Relaxed structures: amorphous Si62N38 at 2.712 g/cm³

A learned potential made each cell by melting and quenching, and DFT then relaxed it at 0 K.

A cell of the glass, at a fixed density (38 N and 62 Si atoms), relaxed in r2SCAN+rVV10:
100
Lattice="11.1657 0 0 0 11.1657 0 0 0 11.1657" pbc="T T T"
Si 0.566 9.762 0.038
Si 9.083 2.896 0.299
Si 2.765 5.077 0.292
N 5.224 7.346 0.265
N 1.263 0.173 0.409
Si 7.365 4.517 0.414
Si 4.79 1.213 0.549
N 10.023 9.902 0.472
N 1.298 8.261 0.736
N 3.425 1.759 1.305
Si 6.807 10.192 1.568
N 5.64 0.228 1.697
Si 2.099 0.898 1.798
Si 5.027 7.632 1.929
N 8.242 11.015 2.093
Si 8.689 1.577 2.221
Si 9.641 10.021 2.154
Si 1.987 7.846 2.317
N 3.626 8.496 2.343
N 6.386 8.673 2.449
Si 3.362 5.166 2.525
Si 6.503 5.172 2.543
N 4.96 5.999 2.598
N 1.092 1.989 2.757
N 2.382 10.762 2.931
N 2.066 6.208 3.031
N 9.257 8.544 2.97
N 10.816 10.803 3.119
Si 10.73 1.341 3.295
N 7.684 6.245 3.308
Si 5.299 0.61 3.412
Si 7.651 8.009 3.392
Si 3.813 9.929 3.398
N 3.359 3.748 3.526
N 6.292 3.736 3.486
N 0.93 8.502 3.509
Si 1.068 10.17 3.811
Si 7.694 2.771 3.947
Si 4.821 2.882 3.943
N 10.52 6.228 3.873
Si 10.55 7.938 3.935
Si 1.876 2.93 3.991
Si 8.972 5.553 4.228
N 9.048 3.851 4.295
Si 0.972 5.742 4.337
N 0.72 4.073 4.581
Si 7.346 0.552 4.866
N 10.72 1.66 5.036
N 7.496 8.519 5.054
Si 10.435 3.326 5.258
Si 4.501 6.421 5.324
N 2.237 1.96 5.39
Si 4.02 8.692 5.364
N 1.229 10.534 5.472
N 10.37 8.218 5.648
N 4.873 2.824 5.684
N 8.539 6.115 5.912
N 1.461 6.466 5.875
Si 0.894 0.984 5.953
Si 6.198 9.355 5.993
Si 8.763 7.951 6.09
Si 6.449 2.359 6.289
Si 6.558 6.061 6.315
Si 3.496 2.207 6.527
Si 2.319 9.715 6.58
Si 0.36 7.458 6.752
N 9.981 3.667 6.895
Si 2.843 5.959 6.92
Si 6.528 0.198 7.257
Si 9.433 5.273 7.293
Si 4.074 0.114 7.498
N 1.228 8.736 7.588
Si 6.781 4.264 7.669
N 8.388 8.377 7.652
N 10.684 6.355 7.826
Si 6.676 7.922 7.795
Si 2.994 3.861 8.099
Si 0.338 0.787 8.262
Si 9.929 2.58 8.382
N 8.203 5.004 8.465
Si 0.24 9.592 8.794
Si 3.111 7.321 8.882
Si 4.431 9.261 8.962
Si 9.322 8.578 9.076
Si 5.078 4.12 9.18
N 6.741 7.265 9.392
Si 10.789 6.213 9.624
Si 8.169 1.441 9.735
Si 3.927 0.195 9.784
Si 7.925 6.066 9.857
N 9.334 7.069 10.037
Si 1.824 1.037 10.126
Si 1.865 3.385 10.133
Si 10.779 3.885 10.131
Si 4.522 6.1 10.325
Si 6.049 8.467 10.401
Si 8.646 10.232 10.507
Si 6.23 2.673 10.589
Si 1.572 7.01 10.672
N 7.121 9.599 11.164

A cell of the glass, at a fixed density (38 N and 62 Si atoms), relaxed in r2SCAN+rVV10:
100
Lattice="11.1657 0 0 0 11.1657 0 0 0 11.1657" pbc="T T T"
N 7.938 2.502 0.409
N 5.39 4.059 0.415
Si 6.2 2.519 0.468
Si 11.103 3.361 0.52
N 1.708 3.443 0.619
N 10.404 7.504 0.558
Si 0.422 6.254 0.691
N 6.731 10.51 0.706
Si 7.392 8.935 0.858
Si 4.629 7.774 0.99
Si 2.815 0.727 1.096
Si 0.361 0.6 1.225
N 10.72 4.862 1.282
N 10.56 2.052 1.479
N 6.307 7.721 1.456
Si 1.411 8.9 1.567
N 4.044 6.251 1.7
Si 8.855 2.14 1.849
N 1.427 7.133 1.805
Si 4.999 4.838 1.923
Si 3.547 9.689 1.936
N 5.763 1.713 1.964
N 8.665 9.086 1.999
Si 2.449 2.846 2.106
Si 6.654 0.24 2.209
Si 9.698 7.726 2.173
N 8.631 6.368 2.346
N 8.327 0.67 2.526
Si 9.604 4.928 2.602
N 4.035 3.614 2.831
N 8.578 3.556 2.754
Si 2.73 6.596 2.829
Si 7.012 6.776 2.765
N 6.285 5.215 2.98
Si 0.246 10.432 3.049
Si 9.141 10.401 3.022
Si 5.117 2.264 3.465
Si 7.349 4.097 3.831
Si 2.62 4.428 3.871
Si 3.423 8.607 3.979
N 6.946 7.747 4.211
N 6.45 2.805 4.415
Si 10.406 7.397 4.442
N 4.498 1.029 4.527
Si 5.944 10.898 4.498
N 8.569 10.059 4.648
Si 9.901 5.109 4.907
Si 5.494 8.37 5.026
Si 8.371 8.353 5.017
Si 0.517 0.352 5.123
N 8.132 4.872 5.153
Si 7.082 1.53 5.534
Si 2.127 9.762 5.577
Si 10.259 2.575 5.679
N 8.805 1.464 5.841
Si 9.469 10.986 5.838
Si 3.352 4.591 6.091
Si 0.796 7.956 6.108
Si 4.359 1.494 6.23
Si 7.083 5.102 6.55
Si 5.175 6.377 6.536
N 3.392 2.872 6.668
N 6.001 1.784 6.905
Si 10.841 5.003 7.069
Si 1.751 5.984 7.08
N 10.707 3.257 7.29
Si 8.514 8.511 7.334
Si 3.334 10.789 7.271
N 9.259 10.157 7.369
Si 6.303 3.227 7.842
Si 3.358 2.668 8.445
Si 9.604 6.58 8.392
Si 0.508 8.75 8.375
N 11.156 0.812 8.554
Si 1.423 10.899 8.633
Si 0.174 2.57 8.726
N 4.822 3.588 8.756
Si 7.744 5.208 8.764
Si 9.73 10.959 8.828
N 7.73 3.383 8.914
Si 5.584 6.562 8.904
N 1.798 3.24 9.026
Si 6.987 8.498 9.031
Si 4.422 10.047 9.183
N 6.182 10.033 9.211
Si 1.864 6.997 9.25
N 8.485 0.656 9.679
N 10.47 9.501 9.714
Si 3.887 7.932 9.93
Si 8.662 2.421 10.014
Si 4.046 0.992 10.114
N 10.363 3.003 10.114
Si 4.613 4.668 10.09
Si 6.866 0.074 10.253
Si 9.634 7.985 10.269
N 5.757 1.413 10.385
Si 2.232 4.317 10.367
N 1.266 5.793 10.42
N 7.997 8.447 10.492
Si 0.703 10.157 10.779

A cell of the glass, at a fixed density (38 N and 62 Si atoms), relaxed in r2SCAN+rVV10:
100
Lattice="11.1657 0 0 0 11.1657 0 0 0 11.1657" pbc="T T T"
Si 4.985 0.62 0.04
Si 5.392 8.153 0.038
Si 0.01 4.495 0.069
N 9.691 1.913 0.324
Si 1.855 2.863 0.282
Si 9.115 8.025 0.295
Si 7.955 1.872 0.361
Si 4.432 2.9 0.406
N 10.656 8.792 0.421
Si 7.31 9.528 0.695
N 6.509 5.431 0.819
Si 0.759 7.796 0.979
Si 6.765 3.73 1.12
N 0.497 11.136 1.052
N 4.467 7.267 1.296
Si 10.554 1.186 1.573
N 10.259 4.687 1.61
N 1.97 8.837 1.689
Si 9.616 6.287 1.859
Si 7.724 0.339 2.107
Si 5.617 6.216 2.094
Si 3.329 8.022 2.34
Si 1.217 10.246 2.348
N 0.506 2.308 2.42
Si 5.479 0.831 2.516
N 11.151 7.135 2.526
N 9.365 0.583 2.736
N 7.278 3.86 2.776
Si 10.876 3.809 2.958
N 6.56 7.38 3.022
N 2.287 0.124 3.184
N 4.916 5.113 3.31
N 2.73 6.77 3.342
N 4.222 9.104 3.31
N 5.014 2.224 3.54
Si 8.138 6.887 3.519
N 0.017 9.875 3.563
Si 3.911 10.749 3.564
Si 5.839 3.693 3.713
Si 1.123 6.392 3.722
Si 1.408 1.5 3.769
N 0.955 4.702 3.755
Si 10.662 8.304 3.862
N 8.961 8.344 3.981
Si 5.584 8.373 4.101
N 9.72 3.461 4.226
Si 10.143 11.145 4.165
Si 8.145 4.134 4.282
Si 3.894 6.004 4.383
N 2.497 2.51 4.593
N 0.035 1.187 4.823
N 8.132 5.793 4.831
N 6.484 9.617 4.88
Si 4.064 1.882 4.959
N 0.456 7.4 4.98
Si 1.802 4.01 5.102
N 4.207 0.159 5.181
N 6.798 3.543 5.168
N 4.847 7.229 5.16
Si 8.146 9.2 5.231
N 9.046 10.677 5.401
Si 10.464 2.603 5.572
N 2.946 5.195 5.589
Si 5.657 10.762 5.988
N 0.567 3.582 6.249
N 6.748 0.947 6.255
N 4.623 2.61 6.415
Si 6.349 2.623 6.516
Si 7.863 6.317 6.483
N 8.043 8.068 6.518
Si 8.412 0.632 6.598
Si 1.082 7.762 6.6
N 9.249 2.18 6.712
Si 4.965 7.156 6.9
Si 2.842 6.272 7.052
N 6.251 5.983 7.225
Si 1.345 9.97 7.373
Si 3.55 2.364 7.769
Si 1.38 3.276 7.772
Si 9.457 5.481 7.94
Si 5.366 9.311 7.877
N 7.038 3.342 7.979
Si 8.806 3.226 8.12
Si 7.633 8.672 8.131
Si 10.824 7.301 8.423
Si 2.718 0.272 8.505
Si 6.139 4.799 8.534
Si 8.508 10.734 8.56
Si 10.782 10.893 8.746
Si 2.292 5.102 8.946
Si 0.875 1.633 9.301
Si 4.183 3.82 9.43
Si 8.528 6.999 9.502
Si 2.059 9.218 9.555
Si 4.256 9.782 9.95
Si 10.176 2.789 10.059
Si 0.879 6.397 10.242
Si 7.123 0.162 10.292
Si 6.556 6.215 10.403
Si 0.265 10.13 10.798

A cell of the glass, at a fixed density (38 N and 62 Si atoms), relaxed in r2SCAN+rVV10:
100
Lattice="11.1657 0 0 0 11.1657 0 0 0 11.1657" pbc="T T T"
Si 8.667 5.233 0.051
Si 4.82 6.694 0.557
Si 7.171 3.528 0.673
Si 8.859 0.819 0.798
Si 3.019 5.02 0.989
Si 8.249 8.873 0.99
N 9.961 8.997 0.957
N 10.726 3.196 1.062
N 3.042 10.522 1.171
N 7.939 10.55 1.232
Si 1.14 6.468 1.286
N 7.827 2.046 1.355
Si 1.422 10.941 1.375
Si 10.389 4.902 1.557
Si 6.389 11.015 1.831
N 10.12 0.608 1.978
N 1.488 1.322 2.219
Si 11.099 2.016 2.308
N 5.437 9.621 2.267
N 7.741 8.031 2.421
Si 10.266 10.067 2.381
Si 5.949 7.935 2.479
N 0.79 9.819 2.507
Si 5.984 4.042 2.629
Si 3.802 10.038 2.627
Si 3.676 3.915 2.893
Si 1.427 8.27 2.939
Si 7.421 2.238 3.096
N 6.42 0.762 3.315
N 3.103 8.58 3.256
Si 2.7 1.755 3.378
Si 9.368 3.872 3.404
N 3.694 0.324 3.647
N 10.834 2.893 3.766
N 9.666 9.526 3.929
Si 8.541 8.206 4.022
Si 5.16 0.605 4.537
N 0.752 8.047 4.537
Si 6.422 5.174 4.55
N 9.498 6.84 4.646
N 1.061 5.23 4.719
Si 2.848 5.368 4.702
Si 5.814 7.353 4.831
Si 3.529 7.769 4.778
N 2.073 2.365 4.957
Si 0.698 3.485 5.006
Si 8.651 5.364 5.009
Si 11.021 9.48 5.116
Si 0.035 6.619 5.173
N 7.222 8.491 5.157
Si 8.31 1.932 5.304
N 4.949 2.143 5.363
N 5.272 10.413 5.692
Si 6.342 3.157 5.84
Si 3.42 2.72 6.021
N 3.383 4.446 6.108
Si 6.858 9.794 6.251
Si 9.291 3.647 6.439
Si 3.822 9.518 6.368
N 11.045 3.639 6.558
N 11.048 6.538 6.926
N 10.796 9.204 6.857
Si 0.76 10.583 6.924
N 2.56 10.614 6.935
Si 7.935 0.558 7.14
Si 5.607 6.587 7.151
N 3.416 2.094 7.64
Si 3.898 5.146 7.627
Si 0.113 4.987 7.684
Si 10.429 7.85 7.905
Si 3.562 0.421 8.044
Si 7.483 3.724 8.12
N 6.522 9.41 8.146
N 8.706 7.532 8.249
Si 4.9 8.453 8.191
N 0.175 0.329 8.329
Si 7.497 6.156 8.388
Si 6.031 0.013 8.556
Si 9.62 0.322 8.871
Si 4.075 3.196 8.879
Si 1.957 5.364 8.973
Si 7.987 8.833 9.162
Si 9.619 4.368 9.26
N 0.099 8.167 9.491
N 9.273 9.932 9.524
N 2.827 0.19 9.568
Si 1.195 0.606 9.732
Si 6.093 2.759 9.9
N 1.092 2.26 10.22
Si 1.477 7.297 10.183
Si 3.754 8.238 10.238
N 9.554 1.281 10.383
Si 2.336 3.526 10.354
Si 10.608 2.705 10.562
Si 6.914 6.606 10.622
Si 10.637 9.408 10.566
N 7.464 8.296 10.725
Si 5.719 0.572 10.819
Si 3.754 10.509 10.772
N 0.63 10.678 10.975

A cell of the glass, at a fixed density (38 N and 62 Si atoms), relaxed in r2SCAN+rVV10:
100
Lattice="11.1657 0 0 0 11.1657 0 0 0 11.1657" pbc="T T T"
Si 3.418 5.162 0.112
Si 9.208 2.526 0.172
Si 7.817 4.585 0.262
Si 6.085 6.355 0.274
Si 2.837 8.765 0.587
Si 1.293 4.708 0.979
Si 0.145 10.437 1.054
N 4.626 5.894 1.159
Si 11.001 6.563 1.317
N 5.752 1.845 1.36
Si 4.216 2.718 1.36
Si 2.656 1.083 1.572
Si 4.973 8.965 1.599
Si 7.899 10.25 1.841
Si 9.627 0.767 1.912
Si 0.971 8.504 2.129
Si 7.152 7.927 2.22
Si 7.558 5.512 2.395
N 3.705 3.805 2.675
Si 4.492 5.347 2.827
Si 6.228 1.393 2.923
Si 2.024 3.159 2.87
N 6.883 10.989 3.073
Si 9.78 5.847 3.166
N 4.402 9.444 3.234
N 6.142 4.948 3.335
Si 3.704 11.064 3.289
N 7.407 2.398 3.726
N 3.605 6.6 3.728
N 4.749 1.258 3.815
Si 0.545 4.708 3.911
N 1.324 8.349 3.871
Si 8.923 1.586 4.216
Si 1.892 6.669 4.241
Si 4.306 8.114 4.373
N 2.351 11.036 4.372
Si 6.787 3.822 4.527
Si 7.278 8.257 4.551
Si 1.982 1.539 4.768
Si 7.013 10.578 4.753
Si 9.289 7.121 5.078
Si 1.865 9.579 5.112
N 5.765 7.639 5.166
N 8.488 0.196 5.303
N 0.405 1.432 5.481
Si 4.853 1.619 5.49
N 0.316 4.189 5.576
Si 10.451 2.776 5.69
N 3.269 8.693 5.652
N 5.697 3.166 5.768
N 5.676 11.152 5.846
Si 8.174 5.229 5.864
N 3.213 1.895 6.003
N 1.77 6.491 5.98
N 0.965 10.024 6.587
Si 1.098 5.124 6.794
Si 5.78 7.037 6.763
Si 2.853 7.531 6.821
Si 0.43 0.489 6.904
N 6.747 5.619 6.881
Si 8.675 10.83 6.968
Si 6.22 3.988 7.245
Si 10.268 7.317 7.204
N 4.206 6.573 7.262
Si 9.1 3.709 7.394
Si 5.929 10.496 7.416
Si 2.664 2.461 7.541
N 10.048 0.391 7.635
N 2.403 4.243 7.612
N 6.332 8.574 7.714
N 7.552 3.047 7.843
N 11.104 5.874 7.845
Si 8.287 8.553 7.922
N 7.331 0.175 7.995
N 1.285 1.537 7.978
Si 0.642 8.937 8.003
Si 3.718 5.232 8.253
N 2.167 8.127 8.292
N 5.059 4.21 8.465
N 4.67 10.369 8.54
N 3.757 1.908 8.743
Si 7.457 1.681 8.877
Si 10.234 4.928 9.035
Si 5.271 8.846 9.301
Si 10.078 0.492 9.388
Si 3.871 0.363 9.537
Si 4.801 2.97 9.59
Si 0.919 1.518 9.699
Si 3.173 7.738 9.681
N 3.353 6.002 9.762
N 8.806 1.535 9.922
N 6.16 2.002 9.893
Si 10.508 9.538 10.143
Si 8.49 8.404 10.227
Si 0.12 3.508 10.573
Si 9.342 6.258 10.758
Si 2.105 11.023 10.947
N 4.125 3.588 11.024
Si 5.696 0.825 11.085
Si 6.567 9.849 11.112

A cell of the glass, at a fixed density (38 N and 62 Si atoms), relaxed in r2SCAN+rVV10:
100
Lattice="11.1657 0 0 0 11.1657 0 0 0 11.1657" pbc="T T T"
Si 6.573 10.254 0.307
Si 9.462 2.148 0.59
N 8.317 10.306 0.558
N 1.9 0.009 0.667
Si 3.64 0.301 0.674
Si 0.381 3.321 0.708
Si 2.558 8.158 0.672
Si 11.107 5.566 0.877
Si 4.263 2.522 1.045
Si 7.95 3.826 0.989
N 10.205 8.414 1.177
Si 2.23 5.919 1.438
Si 5.699 6.321 1.464
Si 2.436 3.604 1.843
Si 9.41 9.805 1.864
Si 5.167 10.401 2.108
Si 6.207 2.87 2.166
N 1.89 8.944 2.203
Si 1.341 10.644 2.233
N 10.754 10.891 2.3
Si 10.191 7.112 2.355
Si 9.92 1.184 2.803
N 8.593 6.789 2.929
Si 5.413 8.222 2.883
Si 8.288 5.043 2.993
N 10.865 2.573 3.212
N 2.19 6.266 3.153
N 8.435 9.574 3.339
N 2.098 0.543 3.487
Si 6.079 0.928 3.457
Si 5.972 4.82 3.544
Si 1.561 7.847 3.519
N 2.2 3.473 3.629
Si 7.612 8.056 3.653
N 11.021 7.62 3.836
Si 1.196 2.047 3.956
Si 10.078 3.92 4.092
Si 1.8 5.031 4.295
N 9.275 0.801 4.425
Si 7.896 10.932 4.414
N 4.837 1.633 4.556
N 0.102 5.053 4.594
Si 3.442 0.555 4.812
Si 4.085 8.548 4.806
N 2.389 8.235 4.949
Si 5.092 3.252 5.241
Si 10.729 6.571 5.256
N 7.285 7.704 5.32
N 4.362 10.223 5.301
Si 6.022 6.459 5.436
N 0.562 1.728 5.554
N 9.451 3.294 5.587
Si 9.981 1.663 5.795
N 2.501 5.443 5.842
N 4.672 7.393 5.98
N 9.268 6.215 6.093
N 7.364 10.556 6.058
Si 2.136 7.159 6.327
Si 2.087 1.758 6.375
Si 3.192 3.98 6.584
N 0.445 7.159 6.617
Si 5.631 10.481 6.553
Si 9.035 4.579 6.684
Si 8.355 7.596 6.666
Si 6.71 4.549 6.877
N 9.491 8.94 6.938
N 9.421 0.935 7.317
Si 8.658 10.48 7.274
Si 4.477 7.879 7.628
N 2.759 8.064 7.673
Si 10.852 8.181 7.847
N 5.518 9.258 7.805
Si 4.95 1.04 7.919
N 7.469 7.434 8.181
Si 6.532 2.728 8.348
Si 2.543 0.842 8.352
Si 8.892 2.089 8.672
Si 10.18 4.128 8.687
Si 6.775 5.905 8.82
Si 1.72 8.862 8.782
Si 3.274 4.247 8.92
Si 6.831 8.913 8.907
N 8.057 10.199 8.905
N 2.125 10.486 9.035
Si 4.521 6.258 9.222
N 10.225 7.576 9.444
N 1.453 1.603 9.525
Si 1.12 3.325 9.648
Si 5.214 0.598 10.143
Si 4.934 3.004 10.057
N 9.11 1.326 10.222
Si 9.781 6.02 10.158
Si 9.066 10.785 10.238
Si 1.108 0.042 10.284
N 10.735 10.295 10.313
N 1.47 8.371 10.505
N 6.157 8.795 10.522
Si 10.919 8.572 10.73
Si 7.569 5.762 11.004
Si 4.771 7.731 11.001
